Relaxed structures from a DFT study of interstitial H near the interface of HfO2/SiO2 on Si0.75Ge0.25(001) strained to Si

They can include metastable forms and reference structures, such as a clean host or a free molecule. Learned potentials proposed many of the starting structures, and made any amorphous part.

A periodic cell (Ge22H5Hf33O130Si100, charge -1), relaxed in r2SCAN:
290
Lattice="10.8885 0 0 0 10.8885 0 1.0626 -0.3853 38.1647" pbc="T T T"
O 2.825 2.709 0.1
O 8.315 8.13 0.146
Si 4.06 3.771 0.288
Si 9.569 9.174 0.297
Si 4.04 9.509 0.307
Si 1.552 1.726 0.362
Si 7.207 6.987 0.433
Si 7.511 1.778 0.52
Si 9.088 3.601 0.516
Si 0.327 7.959 1.51
Ge 2.725 0.037 1.632
Si 8.543 0.021 1.639
Si 3.072 5.519 1.61
Ge 5.561 8.219 1.621
Si 5.672 2.704 1.666
Ge 10.91 2.778 1.766
Ge 8.272 5.412 1.803
Si 4.218 1.375 2.985
Ge 1.49 4.287 2.96
Si 9.757 6.88 2.998
Si 1.396 9.459 2.989
Ge 6.984 9.649 2.982
Si 4.308 6.827 3.105
Si 9.731 1.312 3.193
Si 6.868 4.096 3.166
Si 5.557 0.054 4.4
Si 8.307 2.726 4.45
Ge 2.86 2.794 4.35
Si 0.13 5.55 4.441
Si 2.862 8.213 4.369
Ge 8.315 8.174 4.389
Si 0.219 -0.029 4.491
Si 5.602 5.496 4.533
Si 1.534 1.403 5.811
Si 6.93 1.381 5.771
Si 4.203 4.128 5.794
Si 9.694 4.117 5.795
Si 1.526 6.863 5.762
Si 9.68 9.544 5.786
Si 4.231 9.551 5.784
Si 6.974 6.85 5.867
Ge 8.307 0.019 7.16
Si 2.918 0.069 7.167
Ge 5.562 2.737 7.151
Si 11.051 2.756 7.18
Ge 2.856 5.498 7.18
Si 8.364 5.492 7.188
Si 5.591 8.208 7.201
Ge 11.022 8.166 7.17
Si 9.687 1.391 8.542
Ge 1.518 9.59 8.544
Si 4.246 1.388 8.595
Si 1.494 4.125 8.57
Ge 6.949 4.139 8.552
Si 4.256 6.837 8.572
Si 9.682 6.82 8.611
Si 6.957 9.552 8.582
Si 5.641 0.047 9.95
Si 10.989 0.02 9.922
Si 2.902 2.809 9.914
Ge 8.307 2.719 9.963
Si 5.584 5.486 9.96
Si 11.049 5.47 9.969
Ge 2.903 8.198 9.972
Si 8.316 8.201 9.957
Si 1.508 1.41 11.145
Si 9.655 4.129 11.299
Si 1.512 6.827 11.349
Si 6.941 6.845 11.301
Si 4.323 9.578 11.301
Si 6.955 1.36 11.412
Si 4.264 4.128 11.372
Si 9.65 9.561 11.367
Ge 2.911 0.122 12.524
Ge 11.013 2.675 12.558
Si 2.932 5.549 12.718
Ge 8.289 5.49 12.707
Si 11.048 8.2 12.702
Si 8.293 -0.007 12.814
Si 5.615 2.746 12.778
Ge 5.637 8.206 12.761
Ge 1.522 4.084 13.902
Si 1.602 9.61 13.897
Si 4.245 1.341 14.091
Si 9.73 1.332 14.082
Si 9.699 6.861 14.094
Si 6.944 4.114 14.176
Si 4.197 6.92 14.2
Ge 6.992 9.537 14.365
Si 2.602 2.513 15.244
Si 10.877 5.224 15.246
Si 0.508 0.192 15.322
Si 8.674 2.982 15.332
Si 3.22 8.777 15.365
Si 5.011 10.428 15.417
Si 5.803 5.769 15.46
Si 8.21 7.844 15.639
O 1.528 1.393 15.776
O 9.776 4.115 15.827
O 7.02 6.763 15.919
H 0.756 5.835 16.353
O 3.049 3.31 16.591
O 8.14 2.205 16.674
O 11.152 10.26 16.734
H 5.241 -0.03 16.828
O 2.436 8.651 16.841
O 5.083 5.409 16.885
O 8.865 8.079 17.139
Si 1.241 9.368 17.692
Si 2.575 3.381 18.131
O 6.45 3.556 18.084
Si 7.835 2.721 18.173
O 1.047 3.971 18.243
O 10.006 5.909 18.18
Si 5.287 4.661 18.289
Si 9.757 7.5 18.369
O 11.187 8.255 18.399
O 9.206 3.464 18.672
O 2.672 1.903 18.757
O 3.802 4.224 18.814
Si 10.483 4.487 18.814
O 1.935 10.263 18.854
O 7.434 1.499 19.13
O 5.924 5.593 19.456
Si 2.052 0.756 19.691
O 8.975 7.738 19.803
O 11.442 1.284 20.06
O 6.657 10.068 20.147
Si 7.521 0.545 20.414
O 10.72 4.731 20.386
O 9.116 0.254 20.601
O 2.916 0.566 21.041
Si 6.381 5.192 20.96
Si 10.376 1.031 21.22
O 7.825 4.532 21.228
Si 9.186 7.989 21.392
Hf 5.994 8.796 21.476
O 5.28 4.155 21.59
O 6.384 6.661 21.673
O 10.362 8.947 21.746
O 7.066 1.208 21.808
O 3.243 5.753 21.814
Hf 9.708 4.458 21.989
O 4.141 8.225 22.028
O 10.017 2.413 22.066
O 9.316 6.577 22.243
O 7.851 8.573 22.227
O 2.85 3.134 22.323
Si 3.883 4.361 22.342
O 1.542 7.691 22.307
O 11.027 0.273 22.499
Si 3.007 7.181 22.522
O 5.379 10.276 22.736
Hf 3.149 1.024 22.948
O 11.288 4.805 23.301
Hf 0.686 9.228 23.284
O 2.578 9.946 23.449
Hf 7.581 6.633 23.495
Hf 6.574 0.842 23.697
O 4.902 1.954 23.747
O 1.585 1.801 23.884
O 3.834 4.6 23.998
O 6.469 5 23.963
Hf 10.43 1.527 24.122
O 8.857 4.857 24.11
O 8.404 1.972 24.165
O 3.344 7.205 24.196
O 5.876 7.612 24.195
Hf 1.844 3.817 24.325
Hf 4.432 9.189 24.287
O 11.461 7.818 24.817
Hf 10.429 6.022 24.89
O 8.735 7.448 24.944
O 10.632 10.588 24.892
O 6.221 10.136 25.048
Hf 5.04 5.913 25.128
O 3.718 0.323 25.212
Hf 7.5 3.598 25.166
O 10.998 3.063 25.412
O 1.381 5.47 25.619
O 6.581 1.659 25.706
Hf 4.543 2.184 25.888
O 2.718 2.996 26.044
O 5.587 4.001 26.071
Hf 2.155 7.307 26.164
O 3.717 8.76 26.189
O 6.709 6.25 26.464
O 3.76 6.013 26.647
O 8.601 9.761 26.679
O 9.792 5.981 26.763
Hf 6.813 -0.257 26.917
Hf 8.301 7.575 26.939
O 1.456 0.758 26.991
O 1.281 9.104 27.025
Hf 10.52 10.402 26.952
O 8 3.74 27.057
Hf 3.017 10.456 27.066
O 9.926 1.438 27.188
Hf 0.938 2.696 27.31
O 4.7 0.86 27.505
O 6.499 8.793 27.7
Hf 6.517 4.896 28.039
O 1.955 6.89 28.222
O 9.973 7.934 28.171
O 7.277 1.12 28.344
O 10.395 3.9 28.352
Hf 8.885 2.481 28.542
O 2.249 3.766 28.456
O 4.917 3.635 28.58
Hf 3.384 5.45 28.626
O 8.019 6.164 28.696
Hf 9.953 5.839 28.911
O 5.232 6.363 28.986
O 2.762 9.718 29.026
O 10.621 10.318 29.028
Hf 0.831 8.492 29.143
Hf 5.615 1.867 29.366
O 0.928 1.844 29.484
Hf 5.786 8.299 29.535
O 7.303 3.452 29.559
O 5.434 10.466 29.805
O 3.741 1.488 30.035
Hf 2.363 2.943 30.34
O 11.069 6.913 30.259
O 9.286 1.862 30.428
O 2.933 5.074 30.502
O 7.398 8.183 30.521
Hf 10.905 0.469 30.745
Hf 3.63 10.352 30.667
O 9.524 4.653 30.872
O 4.408 8.447 31.003
O 0.897 9.343 31.047
O 5.848 2.501 31.397
Hf 7.929 3.223 31.565
O 1.947 0.845 31.744
O 1.045 3.683 31.76
Si 10.565 4.487 32.09
Si 7.717 8.386 32.095
O 3.493 3.356 32.213
O 7.089 4.905 32.252
Hf 11.17 7.859 32.334
O 9.886 0.069 32.431
O 2.398 7.19 32.351
O 9.179 7.835 32.369
O 7.464 9.933 32.46
Hf 2.498 5.166 32.568
Si 4.825 2.589 32.678
O 7.803 1.672 32.771
O 11.219 5.799 32.75
O 3.218 9.818 32.812
O 6.502 7.572 32.898
O 4.261 1.094 33.016
Si 8.413 0.22 33.083
Si 2.749 0.452 33.135
O 4.736 5.921 33.086
Hf 4.061 7.922 33.073
O 9.757 3.55 33.18
Si 6.384 5.921 33.263
O 5.422 3.296 34.019
O 11.242 8.652 34.136
O 1.926 0.738 34.454
O 2.391 5.159 34.5
O 8.28 0.032 34.702
O 7.194 5.846 34.674
Si 9.974 3.396 34.858
O 3.38 7.598 34.89
O 11.496 2.835 35.191
O 8.766 2.48 35.375
O 9.645 4.883 35.369
O 9.297 7.435 35.415
O 3.477 2.495 35.476
Si 5.107 2.733 35.548
Si 2.455 6.401 35.537
O 6.183 1.491 35.608
Si 1.944 1.914 35.593
Si 8.514 6.035 35.633
Si 10.805 8.078 35.59
Si 7.8 1.206 35.712
O 11.851 6.881 35.914
O 5.47 3.667 36.826
O 10.887 9.129 36.839
O 3.102 5.787 36.869
O 1.835 1.236 37.051
O 7.936 5.928 37.136
O 8.11 0.782 37.221
H 10.623 3.642 37.346
H 5.518 6.236 37.393
H 5.829 9.809 37.365
O 3.979 8.088 37.843
Si 4.144 6.459 37.905

A periodic cell (Ge22H5Hf33O130Si100, charge -1), relaxed in r2SCAN:
290
Lattice="10.8885 0 0 0 10.8885 0 1.0626 -0.3853 38.1647" pbc="T T T"
O 2.808 2.774 0.087
O 8.394 8.11 0.159
Si 9.509 9.295 0.205
Si 4.036 3.85 0.255
Si 1.981 7.085 0.331
Si 1.516 1.817 0.372
Si 3.926 9.513 0.388
Si 7.487 1.84 0.521
Si 8.998 3.715 0.556
Si 0.198 8.111 1.546
Ge 2.67 0.125 1.643
Si 8.514 0.077 1.638
Si 3.062 5.515 1.65
Ge 7.96 5.589 1.614
Si 5.644 2.761 1.654
Ge 5.503 8.274 1.653
Ge 10.857 2.856 1.755
Si 9.676 6.716 2.905
Si 4.245 1.381 2.973
Ge 1.528 4.231 3.009
Si 1.456 9.496 3.025
Ge 7.014 9.635 2.974
Si 6.948 4.088 3.134
Si 4.347 6.796 3.113
Si 9.765 1.315 3.18
Ge 8.381 8.146 4.336
Si 5.59 0.044 4.385
Si 8.321 2.693 4.446
Ge 2.897 2.754 4.381
Si 0.142 5.529 4.413
Si 2.902 8.183 4.378
Si 5.653 5.442 4.515
Si 0.215 10.841 4.501
Si 1.524 6.848 5.748
Si 1.558 1.37 5.818
Si 6.948 1.365 5.775
Si 4.227 4.123 5.799
Si 9.71 4.095 5.779
Si 7.013 6.832 5.822
Si 4.264 9.543 5.776
Si 9.685 9.519 5.786
Si 2.943 0.043 7.172
Ge 8.312 -0.005 7.162
Ge 5.58 2.725 7.152
Si 11.065 2.735 7.17
Ge 2.864 5.489 7.171
Si 8.385 5.475 7.17
Si 5.63 8.188 7.175
Ge 11.038 8.153 7.168
Si 9.705 1.367 8.534
Ge 6.974 4.124 8.545
Ge 1.541 9.566 8.545
Si 4.27 1.37 8.595
Si 1.515 4.102 8.56
Si 4.283 6.817 8.554
Si 9.7 6.798 8.603
Si 6.976 9.524 8.583
Si 5.662 0.025 9.948
Si 11.01 0.001 9.918
Si 2.922 2.79 9.91
Ge 8.33 2.7 9.956
Si 11.069 5.446 9.96
Si 5.604 5.467 9.953
Ge 2.933 8.175 9.964
Si 8.336 8.175 9.957
Si 1.527 1.392 11.142
Si 9.675 4.11 11.295
Si 1.536 6.804 11.338
Si 6.958 6.823 11.301
Si 4.343 9.559 11.301
Si 6.977 1.34 11.407
Si 4.285 4.109 11.367
Si 9.671 9.54 11.362
Ge 2.928 0.102 12.522
Ge 11.033 2.656 12.557
Si 2.952 5.528 12.715
Ge 8.307 5.468 12.705
Si 11.071 8.177 12.694
Si 8.314 -0.027 12.81
Si 5.636 2.726 12.774
Ge 5.656 8.186 12.761
Ge 1.541 4.064 13.901
Si 1.621 9.588 13.894
Si 4.264 1.322 14.088
Si 9.749 1.312 14.08
Si 9.719 6.841 14.09
Si 6.962 4.093 14.175
Si 4.215 6.9 14.2
Ge 7.012 9.517 14.363
Si 2.621 2.492 15.244
Si 10.895 5.204 15.245
Si 0.526 0.171 15.319
Si 8.692 2.962 15.332
Si 3.238 8.758 15.365
Si 5.03 10.409 15.414
Si 5.822 5.748 15.461
Si 8.231 7.824 15.638
O 1.548 1.37 15.772
O 9.795 4.095 15.825
O 7.04 6.742 15.915
H 0.772 5.814 16.354
O 3.063 3.288 16.594
O 8.158 2.186 16.675
O 11.169 10.241 16.732
H 5.261 -0.048 16.825
O 2.454 8.634 16.841
O 5.106 5.389 16.888
O 8.882 8.057 17.141
Si 1.258 9.35 17.692
Si 2.59 3.362 18.134
O 6.466 3.532 18.089
Si 7.853 2.7 18.174
O 1.063 3.953 18.248
O 10.023 5.891 18.185
Si 5.305 4.639 18.292
Si 9.773 7.482 18.373
O 11.203 8.238 18.4
O 9.222 3.446 18.674
O 2.684 1.885 18.763
O 3.819 4.204 18.815
Si 10.499 4.468 18.819
O 1.949 10.245 18.855
O 7.456 1.475 19.13
O 5.939 5.569 19.463
Si 2.064 0.737 19.695
O 8.993 7.721 19.808
O 0.565 1.263 20.066
O 6.671 10.048 20.151
Si 7.535 0.526 20.419
O 10.732 4.71 20.393
O 9.129 0.234 20.615
O 2.927 0.546 21.045
Si 6.392 5.169 20.969
Si 10.391 1.011 21.23
O 7.837 4.51 21.239
Si 9.199 7.969 21.399
Hf 6.007 8.775 21.479
O 5.292 4.134 21.601
O 6.394 6.639 21.681
O 7.075 1.194 21.809
O 3.258 5.731 21.828
O 10.373 8.927 21.757
Hf 9.721 4.439 21.997
O 4.155 8.203 22.046
O 10.033 2.394 22.076
O 7.862 8.552 22.232
O 2.861 3.114 22.332
O 9.327 6.557 22.25
O 1.556 7.67 22.317
Si 3.897 4.339 22.356
O 11.044 0.254 22.509
Si 3.02 7.158 22.535
O 5.395 10.254 22.739
Hf 3.157 1.004 22.954
O 11.3 4.787 23.311
Hf 0.699 9.207 23.294
Hf 7.59 6.612 23.505
O 2.591 9.926 23.455
Hf 6.586 0.824 23.698
O 4.912 1.933 23.747
O 1.598 1.783 23.898
O 3.848 4.575 24.013
O 6.478 4.98 23.98
Hf 10.443 1.509 24.134
O 8.868 4.837 24.118
O 8.417 1.951 24.172
O 3.355 7.18 24.209
O 5.887 7.589 24.209
Hf 1.854 3.799 24.337
Hf 4.446 9.167 24.292
O 11.472 7.798 24.825
Hf 10.44 6.004 24.9
O 10.646 10.567 24.901
O 8.742 7.426 24.955
O 6.234 10.119 25.049
Hf 5.05 5.893 25.15
O 3.729 0.305 25.216
Hf 7.51 3.578 25.175
O 11.012 3.046 25.424
O 1.392 5.451 25.629
O 6.59 1.642 25.708
Hf 4.552 2.167 25.886
O 2.728 2.98 26.06
O 5.596 3.98 26.09
Hf 2.169 7.286 26.175
O 3.728 8.743 26.193
O 6.716 6.235 26.483
O 3.771 5.993 26.67
O 8.611 9.738 26.687
O 9.803 5.964 26.773
Hf 6.826 10.612 26.919
O 1.467 0.743 27.006
Hf 8.311 7.554 26.951
O 1.293 9.088 27.029
Hf 10.531 10.384 26.959
O 8.01 3.726 27.062
Hf 3.03 10.442 27.07
O 9.936 1.418 27.185
Hf 0.956 2.683 27.326
O 4.705 0.853 27.51
O 6.498 8.782 27.708
Hf 6.526 4.882 28.06
O 1.966 6.878 28.232
O 9.987 7.918 28.18
O 7.281 1.099 28.348
O 10.404 3.88 28.355
Hf 8.892 2.46 28.534
O 2.257 3.764 28.478
O 4.921 3.637 28.616
Hf 3.397 5.443 28.662
O 8.038 6.143 28.71
Hf 9.971 5.82 28.919
O 5.245 6.357 29.006
O 2.781 9.697 29.027
O 10.634 10.305 29.036
Hf 0.849 8.48 29.142
Hf 5.616 1.847 29.372
O 0.943 1.837 29.503
Hf 5.784 8.301 29.548
O 7.318 3.432 29.555
O 5.429 10.459 29.818
O 3.742 1.476 30.046
O 11.093 6.901 30.265
O 9.298 1.848 30.424
Hf 2.376 2.941 30.363
O 2.92 5.082 30.541
O 7.415 8.203 30.505
Hf 3.623 10.334 30.682
Hf 10.921 0.458 30.752
O 9.566 4.639 30.877
O 4.411 8.438 31.027
O 0.934 9.328 31.045
O 5.866 2.465 31.394
Hf 7.954 3.203 31.553
O 1.964 0.822 31.76
O 1.073 3.65 31.81
Si 10.595 4.469 32.105
O 7.063 4.898 32.144
Si 7.738 8.378 32.081
O 3.522 3.346 32.222
O 9.197 7.809 32.34
Hf 11.192 7.836 32.312
O 9.896 0.071 32.435
O 2.415 7.178 32.421
O 7.486 9.917 32.475
Hf 2.537 5.15 32.635
Si 4.851 2.567 32.677
O 7.813 1.665 32.775
O 11.255 5.776 32.776
O 3.233 9.802 32.843
O 6.51 7.556 32.864
O 4.277 1.079 33.029
Si 8.424 0.215 33.093
O 4.742 5.907 33.067
Hf 4.083 7.917 33.117
Si 2.765 0.437 33.153
O 9.755 3.543 33.181
Si 6.394 5.899 33.187
O 5.45 3.292 34.007
O 11.238 8.727 34.071
O 1.943 0.728 34.471
O 2.483 5.173 34.588
O 7.256 5.786 34.556
O 8.279 0.038 34.711
Si 9.993 3.389 34.859
O 3.472 7.575 34.967
O 11.521 2.841 35.169
O 9.324 7.434 35.318
O 8.782 2.483 35.378
O 9.689 4.884 35.359
O 3.492 2.501 35.464
Si 5.119 2.763 35.544
Si 8.541 6.026 35.541
Si 10.8 8.135 35.508
O 6.199 1.53 35.647
Si 1.961 1.921 35.59
Si 2.484 6.427 35.616
Si 7.812 1.214 35.726
O 11.869 6.975 35.847
O 5.442 3.749 36.797
O 10.84 9.204 36.752
O 7.909 5.984 37.025
H 7.447 8.39 37.049
O 1.839 1.258 37.052
O 2.874 5.874 37.087
O 8.136 0.783 37.228
H 10.595 3.588 37.359
H 5.603 9.778 37.367
Si 7.911 7.322 37.987
O 3.959 7.966 38.006

A periodic cell (Ge22H5Hf33O130Si100, charge -1), relaxed in r2SCAN:
290
Lattice="10.8885 0 0 0 10.8885 0 1.0626 -0.3853 38.1647" pbc="T T T"
O 2.781 2.86 0.1
Si 4.023 3.921 0.208
Si 9.454 9.333 0.209
Si 1.535 1.84 0.336
Si 2.011 7.117 0.292
O 8.231 8.282 0.304
Si 4.014 9.498 0.314
Si 9.083 3.701 0.423
Si 6.99 7.232 0.377
Si 7.499 1.888 0.468
Si 0.22 8.183 1.485
Ge 2.752 0.153 1.556
Si 8.518 0.156 1.635
Si 5.645 2.827 1.587
Ge 8.16 5.527 1.601
Si 3.08 5.584 1.647
Ge 10.887 2.885 1.737
Ge 5.497 8.358 1.751
Si 4.253 1.452 2.935
Si 9.721 6.847 2.899
Ge 1.526 4.304 2.979
Si 1.469 9.586 2.968
Ge 7.005 9.758 3.001
Si 6.883 4.185 3.084
Si 9.744 1.407 3.173
Si 4.288 6.895 3.153
Ge 2.892 2.822 4.347
Ge 8.369 8.241 4.327
Si 5.575 0.149 4.396
Si 8.303 2.814 4.409
Si 0.136 5.592 4.398
Si 2.853 8.28 4.39
Si 0.218 0.038 4.461
Si 5.627 5.543 4.508
Si 1.495 6.93 5.748
Si 1.558 1.442 5.795
Si 6.936 1.477 5.758
Si 4.222 4.186 5.778
Si 9.699 4.177 5.768
Si 7.014 6.91 5.812
Si 4.25 9.627 5.769
Si 9.699 9.6 5.765
Ge 8.312 0.085 7.125
Si 11.06 2.804 7.148
Ge 2.855 5.559 7.145
Si 2.932 0.119 7.166
Ge 5.57 2.808 7.155
Si 8.378 5.552 7.166
Ge 11.02 8.231 7.173
Si 5.622 8.265 7.159
Si 9.701 1.44 8.518
Si 1.508 4.173 8.54
Ge 6.967 4.202 8.543
Si 4.275 6.888 8.534
Ge 1.535 9.639 8.541
Si 4.26 1.443 8.588
Si 9.687 6.872 8.602
Si 6.973 9.607 8.555
Si 5.655 0.092 9.933
Si 10.999 0.071 9.908
Ge 8.323 2.767 9.945
Si 2.91 2.861 9.899
Si 5.592 5.541 9.944
Si 11.061 5.513 9.946
Si 8.321 8.253 9.943
Ge 2.926 8.24 9.953
Si 1.517 1.461 11.132
Si 9.671 4.174 11.285
Si 1.529 6.865 11.327
Si 6.948 6.895 11.291
Si 4.34 9.62 11.289
Si 6.97 1.404 11.395
Si 4.275 4.176 11.356
Si 9.661 9.606 11.352
Ge 2.92 0.163 12.504
Ge 11.025 2.719 12.552
Ge 8.297 5.531 12.692
Si 2.941 5.588 12.708
Si 11.06 8.236 12.681
Si 8.302 0.033 12.802
Si 5.625 2.787 12.76
Ge 5.649 8.248 12.759
Ge 1.535 4.122 13.9
Si 1.616 9.644 13.874
Si 4.255 1.378 14.073
Si 9.742 1.367 14.07
Si 9.711 6.897 14.08
Si 6.956 4.148 14.162
Si 4.21 6.952 14.194
Ge 7.007 9.576 14.363
Si 2.613 2.542 15.238
Si 10.883 5.259 15.241
Si 0.517 0.216 15.306
Si 8.681 3.009 15.328
Si 3.229 8.81 15.349
Si 5.019 10.466 15.404
Si 5.812 5.793 15.458
Si 8.225 7.873 15.637
O 1.538 1.417 15.752
O 9.78 4.148 15.808
O 7.027 6.798 15.894
H 0.757 5.873 16.348
O 3.059 3.321 16.591
O 8.148 2.22 16.66
O 11.16 10.279 16.712
H 5.243 0.017 16.812
O 2.438 8.671 16.814
O 5.111 5.419 16.883
O 8.877 8.087 17.136
Si 1.248 9.387 17.678
Si 2.581 3.393 18.134
O 6.446 3.537 18.072
Si 7.842 2.718 18.171
O 1.052 3.982 18.229
O 10.023 5.919 18.178
Si 5.302 4.66 18.289
Si 9.769 7.509 18.372
O 11.196 8.272 18.38
O 9.21 3.475 18.651
O 2.676 1.917 18.763
O 3.81 4.24 18.805
Si 10.489 4.493 18.817
O 1.952 10.28 18.828
O 7.458 1.488 19.124
O 5.952 5.579 19.455
Si 2.066 0.759 19.695
O 8.99 7.742 19.802
O 0.564 1.27 20.065
O 6.669 10.055 20.144
Si 7.533 0.531 20.416
O 10.728 4.719 20.387
O 9.129 0.238 20.6
O 2.935 0.549 21.034
Si 6.402 5.172 20.964
Si 10.388 1.011 21.23
O 7.843 4.502 21.22
Si 9.2 7.973 21.399
Hf 6.01 8.779 21.481
O 5.297 4.136 21.583
O 6.41 6.641 21.673
O 10.384 8.921 21.748
O 7.075 1.191 21.808
O 3.259 5.724 21.816
Hf 9.723 4.435 22.001
O 4.161 8.193 22.019
O 10.034 2.393 22.071
O 9.323 6.554 22.236
O 7.868 8.561 22.232
O 2.876 3.103 22.322
Si 3.902 4.335 22.346
O 1.563 7.664 22.308
O 11.037 0.246 22.503
Si 3.027 7.153 22.525
O 5.39 10.253 22.74
Hf 3.174 0.994 22.951
O 11.311 4.775 23.302
Hf 0.707 9.198 23.292
O 2.599 9.918 23.445
Hf 7.596 6.609 23.506
Hf 6.594 0.811 23.705
O 4.92 1.922 23.757
O 1.608 1.767 23.883
O 3.853 4.573 24
O 6.488 4.972 23.961
Hf 10.452 1.492 24.139
O 8.877 4.827 24.104
O 8.426 1.935 24.167
O 3.365 7.178 24.198
O 5.894 7.583 24.201
Hf 1.866 3.783 24.332
Hf 4.449 9.162 24.3
O 11.485 7.785 24.82
Hf 10.451 5.991 24.895
O 8.758 7.414 24.948
O 10.662 10.549 24.898
O 6.247 10.101 25.047
Hf 5.06 5.879 25.14
O 3.743 0.279 25.221
Hf 7.516 3.565 25.168
O 11.026 3.027 25.417
O 1.404 5.435 25.62
O 6.601 1.623 25.709
Hf 4.565 2.14 25.904
O 2.741 2.958 26.047
O 5.605 3.961 26.067
Hf 2.179 7.265 26.175
O 3.744 8.72 26.199
O 6.733 6.204 26.462
O 3.781 5.972 26.659
O 8.626 9.718 26.679
O 9.815 5.939 26.762
Hf 8.322 7.531 26.95
Hf 6.836 10.578 26.924
O 1.485 0.713 26.994
O 1.307 9.059 27.035
Hf 10.545 10.356 26.962
O 8.023 3.697 27.052
Hf 3.04 10.409 27.087
O 9.954 1.392 27.182
Hf 0.967 2.652 27.322
O 4.727 0.807 27.512
O 6.532 8.74 27.71
Hf 6.538 4.846 28.044
O 1.981 6.852 28.232
O 9.992 7.893 28.178
O 7.304 1.067 28.342
O 10.422 3.848 28.338
Hf 8.91 2.432 28.541
O 2.273 3.733 28.465
O 4.939 3.574 28.574
Hf 3.399 5.416 28.655
O 8.04 6.12 28.691
Hf 9.974 5.785 28.913
O 5.256 6.306 28.988
O 2.782 9.666 29.044
O 10.649 10.276 29.036
Hf 0.848 8.446 29.157
Hf 5.64 1.814 29.364
O 0.969 1.791 29.49
O 7.332 3.404 29.552
Hf 5.806 8.241 29.551
O 5.46 10.398 29.809
O 3.771 1.424 30.044
Hf 2.403 2.894 30.342
O 11.098 6.852 30.253
O 9.319 1.806 30.417
O 2.966 5.035 30.537
O 7.398 8.097 30.552
Hf 3.665 10.285 30.686
Hf 10.933 0.418 30.762
O 9.563 4.612 30.823
O 4.433 8.378 31.023
O 0.896 9.275 31.066
O 5.864 2.456 31.375
Hf 7.96 3.167 31.569
O 1.086 3.602 31.747
O 1.983 0.762 31.762
Si 10.603 4.411 32.037
Si 7.726 8.276 32.129
O 3.504 3.282 32.23
O 7.101 4.841 32.231
Hf 11.174 7.765 32.337
O 9.889 0.02 32.434
O 2.423 7.129 32.42
O 9.188 7.707 32.354
O 7.49 9.827 32.495
Hf 2.537 5.103 32.628
O 7.777 1.587 32.741
Si 4.852 2.524 32.658
O 11.277 5.702 32.724
O 3.263 9.744 32.836
O 6.514 7.471 32.944
O 4.308 1.025 33.012
Si 8.411 0.151 33.082
Si 2.796 0.377 33.146
O 9.773 3.419 33.059
O 4.736 5.835 33.085
Hf 4.107 7.843 33.115
Si 6.397 5.806 33.302
O 5.454 3.261 33.978
O 11.125 8.544 34.136
O 1.994 0.659 34.48
O 2.462 5.146 34.59
O 8.257 0.002 34.706
O 7.148 5.657 34.709
Si 10.026 3.387 34.756
O 3.46 7.547 34.963
O 11.555 2.796 35.086
O 9.766 4.901 35.116
O 8.856 2.436 35.316
Si 1.977 1.899 35.544
O 3.515 2.469 35.454
Si 5.134 2.768 35.518
Si 2.483 6.397 35.617
O 9.272 7.215 35.58
Si 10.698 7.96 35.588
Si 7.845 1.222 35.685
O 6.232 1.559 35.662
Si 8.392 5.776 35.84
O 1.004 6.931 35.97
H 8.284 4.567 36.741
O 5.416 3.782 36.762
O 10.769 9.135 36.766
O 1.838 1.285 37.038
O 2.947 5.855 37.085
O 7.445 6.577 37.092
O 8.161 0.8 37.203
H 10.698 3.677 37.265
H 5.77 9.688 37.299
O 3.987 8.001 37.979
